Relaxed crystal structures

Ba4Nd2Cu6O13 (Fmmm), relaxed in r2SCAN:
{"group": "Fmmm", "cell": {"a": 7.744, "b": 7.867, "c": 23.707}, "sites": [["Ba", "16n", 0.2428, 0, 0.0943], ["Nd", "8d", 0.25, 0, 0.25], ["Cu", "8h", 0, 0.2385, 0], ["Cu", "16m", 0, 0.2485, 0.3224], ["O", "4a", 0, 0, 0], ["O", "8i", 0, 0, 0.1841], ["O", "8i", 0, 0, 0.3138], ["O", "16j", 0.25, 0.25, 0.1856], ["O", "16m", 0, 0.2288, 0.4246]]}

Ba4Nd2Cu6O13 (Pmmm), relaxed in r2SCAN:
{"group": "Pmmm", "cell": {"a": 7.755, "b": 3.905, "c": 11.815}, "sites": [["Ba", "4x", 0.2426, 0.5, 0.1862], ["Nd", "2l", 0.2512, 0.5, 0.5], ["Cu", "1a", 0, 0, 0], ["Cu", "1b", 0.5, 0, 0], ["Cu", "2q", 0, 0, 0.3533], ["Cu", "2s", 0.5, 0, 0.3524], ["O", "1e", 0, 0.5, 0], ["O", "2q", 0, 0, 0.1573], ["O", "2s", 0.5, 0, 0.1495], ["O", "4w", 0.2499, 0, 0.3703], ["O", "2r", 0, 0.5, 0.3701], ["O", "2t", 0.5, 0.5, 0.3701]]}

SrCuSn2 (Cmcm), relaxed in r2SCAN:
{"group": "Cmcm", "cell": {"a": 4.616, "b": 19.429, "c": 4.543}, "sites": [["Sr", "4c", 0, 0.1084, 0.25], ["Cu", "4c", 0, 0.3244, 0.25], ["Sn", "4c", 0, 0.4566, 0.25], ["Sn", "4c", 0, 0.7496, 0.25]]}

SrCu2Sn2 (C2/m), relaxed in r2SCAN:
{"group": "C2/m", "cell": {"a": 11.261, "b": 4.305, "c": 4.846, "beta": 107.93}, "sites": [["Sr", "2a", 0, 0, 0], ["Cu", "4i", 0.2592, 0, 0.862], ["Sn", "4i", 0.3533, 0, 0.4262]]}

SrCu2Sn2 (I4/mmm), relaxed in r2SCAN:
{"group": "I4/mmm", "cell": {"a": 4.523, "c": 10.979}, "sites": [["Sr", "2a", 0, 0, 0], ["Cu", "4d", 0, 0.5, 0.25], ["Sn", "4e", 0, 0, 0.3674]]}

Zr3Cu4Ge4 (Immm), relaxed in r2SCAN:
{"group": "Immm", "cell": {"a": 3.995, "b": 6.507, "c": 13.293}, "sites": [["Zr", "2a", 0, 0, 0], ["Zr", "4j", 0.5, 0, 0.3753], ["Cu", "8l", 0, 0.308, 0.3293], ["Ge", "4h", 0, 0.1989, 0.5], ["Ge", "4i", 0, 0, 0.2161]]}

Zr3Cu4Ge4 (Immm), relaxed in PBEsol:
{"group": "Immm", "cell": {"a": 3.972, "b": 6.457, "c": 13.204}, "sites": [["Zr", "2a", 0, 0, 0], ["Zr", "4j", 0.5, 0, 0.3756], ["Cu", "8l", 0, 0.3081, 0.3294], ["Ge", "4h", 0, 0.1987, 0.5], ["Ge", "4i", 0, 0, 0.2163]]}

Sr3Cu4Ge4 (Immm), relaxed in r2SCAN:
{"group": "Immm", "cell": {"a": 4.28, "b": 4.39, "c": 24.426}, "sites": [["Sr", "2a", 0, 0, 0], ["Sr", "4j", 0.5, 0, 0.1508], ["Cu", "4i", 0, 0, 0.2493], ["Cu", "4j", 0.5, 0, 0.4012], ["Ge", "4i", 0, 0, 0.4486], ["Ge", "4j", 0.5, 0, 0.3006]]}

Sr3Cu4Ge4 (Immm), relaxed in r2SCAN:
{"group": "Immm", "cell": {"a": 4.436, "b": 6.848, "c": 14.62}, "sites": [["Sr", "2a", 0, 0, 0], ["Sr", "4j", 0.5, 0, 0.3638], ["Cu", "8l", 0, 0.3199, 0.3378], ["Ge", "4h", 0, 0.1783, 0.5], ["Ge", "4i", 0, 0, 0.2159]]}

Ca3Cu4Ge4 (Immm), relaxed in r2SCAN:
{"group": "Immm", "cell": {"a": 4.253, "b": 6.733, "c": 13.849}, "sites": [["Ca", "2a", 0, 0, 0], ["Ca", "4j", 0.5, 0, 0.3717], ["Cu", "8l", 0, 0.3135, 0.3296], ["Ge", "4h", 0, 0.1852, 0.5], ["Ge", "4i", 0, 0, 0.2207]]}
